Relaxed point defects in LiSbO2 (C2/c)

Each is one defect in a periodic cell, named by the atoms that it adds and removes. Nearby atoms may have rearranged, and its site needn't be the most stable one. Unless it was free, the lattice is the bulk crystal's, which may come from another functional.

Li in place of one Sb atom (Li17O32Sb15, charge -1, atomic moments summing to 0.7 μB), loosely relaxed in r2SCAN+rVV10:
64
Lattice="1.6106 0 -10.3184 -10.6327 0 0.1269 -4.511 8.9187 -5.0958" pbc="T T T"
O -9.463 8.66 -15.18
Li -5.65 8.558 -14.135
Li -11.185 8.548 -13.989
O -7.373 8.649 -12.938
O -7.211 4.781 -12.653
O -1.902 4.776 -12.741
O -12.526 8.265 -12.671
Sb -0.848 3.535 -11.592
Sb -3.428 8.078 -11.602
Sb -6.17 3.527 -11.513
Li -8.824 4.942 -11.485
Li -3.508 4.946 -11.543
Sb -8.828 8.027 -11.518
O -2.474 0.42 -10.42
O -5.124 4.776 -10.359
O -7.814 0.252 -10.298
O -10.427 4.768 -10.304
O -2.3 4.17 -10.157
O -7.619 4.159 -10.072
O -4.952 8.662 -10.091
O -10.268 8.617 -10.042
Sb -3.904 0.999 -8.961
Li -3.907 4.012 -8.967
Li -9.222 0.16 -8.904
Li -9.223 4.016 -8.901
Sb -11.876 5.402 -8.878
Sb -6.568 5.413 -8.927
Li -11.892 8.51 -8.865
Li -6.55 8.508 -8.938
O -5.517 4.172 -7.775
O -8.176 8.611 -7.757
O -10.821 4.16 -7.728
O -13.491 8.646 -7.714
O -0.002 0.282 -7.635
O -2.694 4.781 -7.579
O -5.341 0.421 -7.509
O -8.018 4.779 -7.502
Li -1.57 0.427 -6.476
Li -6.975 0.41 -6.357
Sb -1.646 3.538 -6.424
Li -4.304 4.957 -6.39
Sb -6.969 3.537 -6.344
Li -9.622 4.95 -6.317
Sb -9.624 8.035 -6.288
Sb -4.397 8.045 -6.327
O -3.261 0.317 -5.244
O -8.579 0.427 -5.165
O -11.226 4.776 -5.151
O -5.909 4.771 -5.193
O -5.923 8.279 -5.126
O -3.098 4.167 -4.998
O -8.408 4.184 -4.917
Sb -4.708 0.943 -3.802
Li -4.706 3.997 -3.809
Sb -7.348 5.429 -3.765
Sb -10.025 0.965 -3.731
Li -10.026 4.03 -3.744
Sb -12.694 5.424 -3.714
O -11.64 4.17 -2.565
O -6.322 4.153 -2.618
O -6.163 0.331 -2.368
O -0.84 0.419 -2.444
Li -2.449 0.413 -1.252
Li -7.862 0.415 -1.132

Sb in place of one O atom (Li16O31Sb17, charge +1), loosely relaxed in r2SCAN+rVV10:
64
Lattice="1.6106 0 -10.3184 -10.6327 0 0.1269 -4.511 8.9187 -5.0958" pbc="T T T"
Li -5.742 8.504 -14.152
Li -11.067 8.811 -14.184
O -7.366 8.798 -13.04
O -7.218 4.656 -12.453
O -1.857 4.772 -12.538
O -4.666 8.814 -12.457
Sb -2.906 7.85 -12.365
Sb -8.76 8.103 -11.597
Sb -0.818 3.536 -11.386
Li -3.444 4.88 -11.367
Sb -6.116 3.498 -11.276
Li -8.799 4.939 -11.305
Sb -5.281 7.131 -11.048
O -12.966 8.762 -10.564
O -10.215 8.74 -10.193
O -10.421 4.825 -10.14
O -5.111 4.805 -10.107
O -2.279 4.165 -9.949
O -7.603 4.121 -9.834
Sb -9.183 1.409 -9.468
Sb -3.935 1.045 -9.133
Li -11.793 8.36 -9.07
Li -6.817 8.349 -8.934
Li -3.875 4.032 -8.739
Li -9.273 4.151 -8.686
Sb -11.886 5.463 -8.715
Sb -6.598 5.326 -8.605
O -8.109 0.591 -8.054
O -13.514 8.438 -7.895
O -8.285 8.605 -7.85
O -5.335 0.409 -7.662
O -5.498 4.08 -7.533
O -10.84 4.231 -7.549
O -2.7 4.882 -7.383
O -8.019 4.68 -7.233
Li -1.774 0.775 -6.648
Li -6.855 0.688 -6.45
Sb -4.291 8.002 -6.506
Sb -9.754 8.019 -6.444
Sb -1.663 3.601 -6.268
Li -4.309 4.939 -6.161
Sb -6.936 3.462 -6.069
Li -9.615 4.886 -6.089
O -3.207 0.438 -5.307
O -11.179 8.759 -5.054
O -5.923 4.773 -4.978
O -5.729 8.791 -5.016
O -11.191 4.732 -4.939
O -3.073 4.202 -4.808
O -8.402 4.037 -4.68
Sb -10.129 0.354 -4.231
Sb -4.719 1.026 -3.886
Li -4.679 4.03 -3.609
Li -10.03 3.848 -3.54
Sb -7.402 5.345 -3.55
Sb -12.614 5.396 -3.516
O -0.945 0.03 -2.648
O -6.224 0.371 -2.541
O -11.613 4.107 -2.371
O -6.308 4.139 -2.393
Li -7.804 0.57 -1.49
Li -2.52 0.397 -1.376
O -9.462 0.674 -0.442
O -4.128 0.294 -0.201

Sb in place of one O atom (Li16O31Sb17, charge +3), loosely relaxed in r2SCAN+rVV10:
64
Lattice="1.6106 0 -10.3184 -10.6327 0 0.1269 -4.511 8.9187 -5.0958" pbc="T T T"
O -4.16 8.79 -15.217
Li -11.065 8.618 -14.183
Li -5.799 8.475 -14.118
O -1.84 4.732 -12.586
O -7.194 4.702 -12.54
O -4.731 8.752 -12.298
Sb -2.946 7.858 -12.061
Sb -8.775 8.075 -11.673
Sb -6.109 3.443 -11.45
Sb -0.755 3.529 -11.438
Li -3.433 4.724 -11.414
Li -8.769 4.871 -11.384
Sb -5.683 7.378 -10.945
O -7.137 8.724 -10.437
O -12.993 8.906 -10.402
O -5.058 4.625 -10.225
O -10.366 4.818 -10.2
O -9.981 8.886 -10.206
O -2.218 4.109 -9.999
O -7.576 3.967 -9.949
Sb -9.174 1.324 -9.312
Sb -4.013 1.089 -9.164
Li -11.889 8.352 -8.947
Li -3.823 4.006 -8.816
Sb -6.53 5.201 -8.81
Sb -11.855 5.457 -8.809
Li -9.248 4.147 -8.747
Li -6.902 8.192 -8.597
O -8.127 0.211 -8.004
O -2.903 0.021 -7.893
O -13.561 8.423 -7.754
O -8.338 8.786 -7.752
O -5.376 0.4 -7.704
O -5.457 4.082 -7.61
O -10.81 4.277 -7.594
O -5.48 8.863 -7.596
O -2.681 4.936 -7.472
O -7.967 4.742 -7.374
Li -1.755 0.98 -6.725
Li -6.801 0.744 -6.432
Sb -9.787 8.017 -6.384
Sb -1.646 3.703 -6.317
Li -4.297 4.964 -6.259
Sb -4.297 7.933 -6.338
Sb -6.935 3.545 -6.151
Li -9.597 4.957 -6.183
O -5.921 4.854 -5.079
O -11.211 8.727 -5.07
O -11.198 4.857 -4.998
O -3.075 4.277 -4.882
O -8.41 4.139 -4.796
Sb -10.214 0.407 -3.997
Sb -4.865 1.163 -3.681
Li -4.665 4.154 -3.708
Li -10.02 3.946 -3.634
Sb -7.39 5.396 -3.636
Sb -12.622 5.423 -3.544
O -6.302 0.432 -2.522
O -11.595 4.12 -2.453
O -6.287 4.16 -2.523
Li -7.878 0.597 -1.411
Li -2.533 0.481 -1.246
O -9.479 0.633 -0.307
O -4.169 0.264 -0.133

Sb in place of one O atom (Li16O31Sb17, charge +2, atomic moments summing to 0.6 μB), loosely relaxed in r2SCAN+rVV10:
64
Lattice="1.6106 0 -10.3184 -10.6327 0 0.1269 -4.511 8.9187 -5.0958" pbc="T T T"
O -4.125 8.79 -15.314
Li -5.777 8.502 -14.156
Li -11.041 8.742 -14.208
O -7.386 8.813 -13.046
O -7.199 4.65 -12.465
O -1.84 4.749 -12.535
O -4.714 8.774 -12.413
Sb -2.95 7.861 -12.321
Sb -8.798 8.091 -11.644
Sb -0.786 3.537 -11.377
Li -3.392 4.823 -11.379
Sb -6.074 3.545 -11.281
Li -8.782 4.935 -11.308
Sb -5.449 7.132 -11.003
O -13.007 8.754 -10.542
O -5.077 4.938 -10.161
O -10.22 8.733 -10.22
O -10.385 4.814 -10.127
O -2.254 4.158 -9.942
O -7.559 4.129 -9.833
Sb -9.173 1.379 -9.464
Sb -3.938 1.07 -9.153
Li -11.796 8.353 -9.07
Li -6.845 8.328 -8.861
Li -9.256 4.144 -8.676
Li -3.857 4.087 -8.744
Sb -11.856 5.455 -8.711
Sb -6.623 5.363 -8.599
O -8.128 0.399 -8.084
O -13.519 8.42 -7.876
O -8.297 8.601 -7.829
O -5.351 0.437 -7.685
O -5.458 8.907 -7.722
O -5.488 4.138 -7.566
O -10.819 4.23 -7.531
O -2.683 4.907 -7.381
O -8.01 4.729 -7.233
Li -1.819 0.835 -6.667
Li -6.856 0.682 -6.465
Sb -4.274 7.978 -6.484
Sb -9.768 8.031 -6.438
Sb -1.655 3.628 -6.257
Li -4.294 4.949 -6.166
Sb -6.936 3.471 -6.099
Li -9.617 4.919 -6.082
O -3.16 0.315 -5.305
O -11.186 8.782 -5.074
O -5.918 4.757 -4.995
O -11.188 4.764 -4.926
O -3.071 4.218 -4.808
O -8.396 4.015 -4.703
Sb 0.474 0.322 -4.297
Sb -4.715 1 -3.894
Li -4.661 4.021 -3.621
Sb -7.403 5.34 -3.588
Li -10.027 3.869 -3.543
Sb -12.613 5.395 -3.503
O -6.229 0.383 -2.565
O -11.595 4.113 -2.367
O -6.282 4.179 -2.409
Li -7.801 0.592 -1.499
Li -2.534 0.401 -1.355
O -9.467 0.683 -0.445
O -4.137 0.306 -0.201

Sb in place of one Li atom (Li15O32Sb17, charge +4), loosely relaxed in r2SCAN+rVV10:
64
Lattice="1.6106 0 -10.3184 -10.6327 0 0.1269 -4.511 8.9187 -5.0958" pbc="T T T"
Li -5.861 8.443 -14.109
Li -10.976 8.441 -14.015
O -7.359 8.623 -12.907
O -12.628 8.522 -12.798
O -7.165 4.718 -12.658
O -1.902 4.851 -12.739
Sb -6.04 3.43 -11.683
Sb -0.896 3.516 -11.692
Li -8.754 5.025 -11.616
Li -3.485 4.974 -11.565
Sb -8.815 8.016 -11.467
Sb -3.516 8.003 -11.414
O -2.467 0.327 -10.401
O -5.131 4.683 -10.392
O -7.848 0.354 -10.327
O -2.242 4.198 -10.179
O -10.273 4.593 -10.237
O -4.956 8.699 -10.11
O -7.65 4.098 -10.042
O -10.262 8.623 -10.038
Sb -3.907 0.939 -8.964
Li -3.905 3.839 -8.97
Sb -6.437 5.408 -9.028
Sb -9.223 0.603 -8.901
Sb -9.225 3.586 -8.9
Li -11.842 8.559 -8.864
Li -6.6 8.562 -8.943
Sb -12.006 5.419 -8.786
O -10.799 4.111 -7.762
O -5.576 4.191 -7.752
O -8.183 8.623 -7.765
O -13.491 8.672 -7.693
O 0.032 0.366 -7.607
O -8.177 4.61 -7.575
O -5.349 0.329 -7.532
O -2.684 4.71 -7.547
Sb -4.31 7.998 -6.52
Li -1.705 0.473 -6.418
Li -4.342 4.979 -6.369
Li -6.913 0.455 -6.323
Sb -1.788 3.441 -6.26
Sb -9.637 8.022 -6.343
Sb -6.931 3.521 -6.244
Li -9.702 5.037 -6.193
O -8.575 0.377 -5.161
O -3.263 0.365 -5.246
O -11.289 4.718 -5.152
O -5.919 4.848 -5.196
O -3.151 4.156 -4.959
O -5.822 8.532 -5.008
O -8.397 4.261 -4.944
O -11.09 8.631 -4.899
Sb -4.709 0.967 -3.809
Li -4.715 3.982 -3.809
Sb -7.348 5.468 -3.753
Sb -10.022 1.035 -3.738
Li -10.03 4.016 -3.747
Sb -12.711 5.469 -3.729
O -6.281 4.14 -2.66
O -0.846 0.387 -2.451
O -11.669 4.249 -2.545
O -6.162 0.378 -2.371
Li -2.514 0.46 -1.289
Li -7.726 0.465 -1.196

Sb in place of one Li atom (Li15O32Sb17, charge +2), loosely relaxed in r2SCAN+rVV10:
64
Lattice="1.6106 0 -10.3184 -10.6327 0 0.1269 -4.511 8.9187 -5.0958" pbc="T T T"
Li -5.816 8.341 -14.095
Li -10.978 8.31 -14.003
O -7.381 8.637 -12.906
O -1.915 4.729 -12.748
O -7.204 4.789 -12.724
O -12.636 8.167 -12.746
O -4.546 8.809 -12.675
Li -8.783 5.194 -11.662
Sb -6.151 3.562 -11.59
Sb -0.825 3.569 -11.58
Li -3.488 4.918 -11.574
Sb -8.826 8.066 -11.468
Sb -3.461 7.812 -11.357
O -2.42 0.375 -10.374
O -5.12 4.812 -10.395
O -10.381 4.935 -10.267
O -2.259 4.216 -10.139
O -7.67 4.509 -10.118
O -4.951 8.605 -10.04
O -10.267 8.668 -10.031
Sb -3.896 0.969 -8.951
Li -3.923 3.917 -8.982
Sb -6.388 5.588 -8.983
Sb -9.178 0.448 -8.855
Sb -9.262 3.812 -8.948
Sb -12.108 5.61 -8.853
Li -11.86 8.609 -8.868
Li -6.564 8.613 -8.901
O -5.591 4.204 -7.82
O -10.82 4.52 -7.739
O -13.479 8.611 -7.723
O -8.152 8.665 -7.741
O -2.735 4.819 -7.568
O -8.119 4.864 -7.599
O -5.374 0.367 -7.533
Sb -4.347 7.848 -6.533
Li -1.597 0.333 -6.428
Li -6.995 0.373 -6.376
Sb -7.018 3.547 -6.379
Sb -1.702 3.56 -6.387
Li -4.361 4.927 -6.388
Sb -9.593 8.064 -6.309
Li -9.697 5.176 -6.19
O -8.591 0.35 -5.205
O -3.251 0.388 -5.238
O -5.927 4.724 -5.222
O -11.267 4.77 -5.125
O -13.862 8.811 -5.089
O -3.115 4.118 -5.007
O -8.438 4.237 -4.996
O -5.773 8.26 -5.007
O -11.036 8.629 -4.868
Sb -4.7 0.986 -3.79
Li -4.726 3.921 -3.824
Li -10.04 3.985 -3.763
Sb -7.35 5.425 -3.81
Sb -10.015 0.967 -3.731
Sb -12.727 5.417 -3.715
O -6.338 4.12 -2.64
O -11.642 4.228 -2.527
O -0.81 0.395 -2.378
O -6.149 0.386 -2.346
Li -7.801 0.335 -1.151
Li -2.408 0.414 -1.204

Sb in place of one Li atom (Li15O32Sb17, charge +3, atomic moments summing to 0.8 μB), loosely relaxed in r2SCAN+rVV10:
64
Lattice="1.6106 0 -10.3184 -10.6327 0 0.1269 -4.511 8.9187 -5.0958" pbc="T T T"
Li -5.842 8.37 -14.08
Li -10.948 8.352 -14.002
O -7.367 8.638 -12.891
O -1.925 4.786 -12.76
O -7.195 4.756 -12.716
O -12.619 8.278 -12.742
Li -8.772 5.135 -11.654
Sb -6.118 3.504 -11.64
Sb -0.866 3.562 -11.634
Li -3.503 4.937 -11.588
Sb -8.813 8.056 -11.452
Sb -3.473 7.89 -11.344
O -2.425 0.355 -10.37
O -5.141 4.763 -10.412
O -10.346 4.814 -10.261
O -2.267 4.222 -10.173
O -7.674 4.346 -10.118
O -4.943 8.639 -10.052
O -10.255 8.66 -10.021
Li -3.925 3.896 -8.989
Sb -6.432 5.503 -9.014
Sb -9.188 0.442 -8.863
Sb -3.889 0.963 -8.948
Sb -9.255 3.712 -8.941
Li -11.837 8.591 -8.851
Li -6.574 8.591 -8.908
Sb -12.06 5.524 -8.839
O -5.593 4.201 -7.802
O -10.823 4.351 -7.744
O -13.473 8.638 -7.699
O -8.155 8.656 -7.739
O -0.001 0.055 -7.58
O -8.153 4.775 -7.603
O -2.72 4.787 -7.568
O -5.355 0.355 -7.525
Sb -4.318 7.908 -6.53
Li -1.636 0.406 -6.412
Li -4.36 4.941 -6.389
Li -6.949 0.413 -6.339
Sb -6.996 3.545 -6.342
Sb -1.747 3.513 -6.349
Sb -9.598 8.054 -6.311
Li -9.713 5.126 -6.203
O -8.576 0.373 -5.174
O -3.244 0.385 -5.228
O -5.931 4.772 -5.223
O -11.291 4.751 -5.143
O -3.138 4.129 -4.997
O -8.432 4.251 -4.989
O -5.785 8.337 -5.005
O -11.044 8.632 -4.871
Sb -4.692 0.987 -3.786
Li -4.731 3.938 -3.83
Li -10.048 4.005 -3.768
Sb -7.354 5.439 -3.803
Sb -10.009 0.998 -3.723
Sb -12.738 5.441 -3.734
O -6.329 4.118 -2.664
O -11.666 4.251 -2.545
O -0.812 0.395 -2.397
O -6.142 0.389 -2.344
Li -7.753 0.406 -1.156
Li -2.443 0.435 -1.23
O -9.376 0.056 0.021

Sb in place of one Li atom (Li15O32Sb17, charge +1, atomic moments summing to 0.4 μB), loosely relaxed in r2SCAN+rVV10:
64
Lattice="1.6106 0 -10.3184 -10.6327 0 0.1269 -4.511 8.9187 -5.0958" pbc="T T T"
Li -5.817 8.324 -14.093
Li -10.979 8.308 -14.004
O -7.378 8.636 -12.898
O -7.208 4.794 -12.723
O -1.894 4.754 -12.72
O -12.634 8.199 -12.747
O -4.549 8.838 -12.683
Sb -6.148 3.565 -11.597
Li -3.48 4.899 -11.573
Li -8.791 5.142 -11.612
Sb -0.802 3.552 -11.538
Sb -8.822 8.054 -11.453
Sb -3.458 7.826 -11.373
O -2.42 0.358 -10.369
O -5.123 4.799 -10.412
O -10.44 5.009 -10.256
O -2.269 4.199 -10.122
O -7.658 4.407 -10.122
O -4.944 8.63 -10.049
O -10.259 8.681 -10.026
Li -3.926 3.957 -8.984
Sb -6.456 5.571 -8.973
Sb -9.193 0.429 -8.882
Sb -3.892 0.97 -8.944
Sb -9.256 3.658 -8.926
Sb -12.039 5.581 -8.872
Li -11.855 8.595 -8.867
Li -6.562 8.598 -8.906
O -5.581 4.2 -7.844
O -10.836 4.428 -7.719
O -13.477 8.625 -7.723
O -8.156 8.677 -7.744
O -2.735 4.81 -7.559
O -8.044 5.005 -7.587
O -5.367 0.35 -7.53
Sb -4.34 7.831 -6.537
Li -6.991 0.414 -6.375
Li -1.596 0.363 -6.428
Sb -7.05 3.557 -6.429
Sb -1.707 3.572 -6.379
Li -4.372 4.91 -6.396
Sb -9.596 8.059 -6.32
Li -9.694 5.147 -6.227
O -8.588 0.354 -5.2
O -3.25 0.397 -5.235
O -5.953 4.756 -5.249
O -11.271 4.782 -5.115
O -13.86 8.814 -5.094
O -3.121 4.149 -4.983
O -8.461 4.223 -5.007
O -5.779 8.225 -5.021
O -11.037 8.643 -4.872
Sb -4.696 1.013 -3.788
Li -10.043 4 -3.762
Li -4.728 3.962 -3.826
Sb -7.361 5.424 -3.844
Sb -10.011 0.986 -3.729
Sb -12.721 5.416 -3.669
O -6.337 4.137 -2.668
O -11.626 4.205 -2.511
O -0.808 0.377 -2.384
O -6.146 0.399 -2.349
Li -7.802 0.358 -1.154
Li -2.405 0.431 -1.204
